V2W2Cr (P2/c)

This crystal was built from V4Cr (R-3m; itself a constructed crystal) by making a 2 + 2 superlattice of V and W (11-20) planes ({110} on the underlying cubic axes).

How was it computed?
We optimised the atoms and lattice with plane-wave r2SCAN in VASP, keeping the symmetry. For comparison we relaxed it with PBEsol (Quantum ESPRESSO) and the machine-learned potential MACE-MPA-0.

Computing times, on virtual CPUs of a shared Intel Xeon server
Method | k-points | One run
r2SCAN (VASP) | 6×5×4 | not given
PBEsol (Quantum ESPRESSO) | 6×5×4 | 11 min on 16 CPUs
MACE-MPA-0 | n/a | under 1 s on 1 CPU
One run is the wall time to compute the 20-atom cell from scratch, at fixed geometry with those k-points, plus any analysis of its bands, orbitals and charges, which differs between methods.

The properties listed below are for a state with no moment on Cr. The density of states is a broadened average over interpolated bands, and can be 20% or more from the value at the Fermi level itself.

Where are the atoms?
The crystal is monoclinic, P2/c (No. 13), with a = 5.055 Å, b = 8.444 Å, c = 7.510 Å, β = 119.1°. Its sites are W 4g (0.407, 0.368, 0.053), 4g (0.194, 0.632, 0.146); V 4g (0.408, 0.117, 0.553), 4g (0.190, 0.117, 0.150); Cr 2e (0, 0.369, 1/4), 2e (0, 0.117, 3/4).

What does the calculation predict?
Property | r2SCAN | PBEsol | MACE-MPA-0
Formation energy (eV/atom) | 0.033 | −0.024 | −0.009
Volume per atom (Å³) | 14.01 | 13.73 | 14.30
Bulk modulus (GPa) | n/a | n/a | 269
Density of states within 0.4 eV of E_F (states/eV per atom) | 0.69 | 0.72 | n/a

It has no band gap in r2SCAN.

What is known of its stability?
At 0 K, MACE-MPA-0 finds no imaginary vibration in a supercell of 80 atoms. In r2SCAN it is unstable against its elements.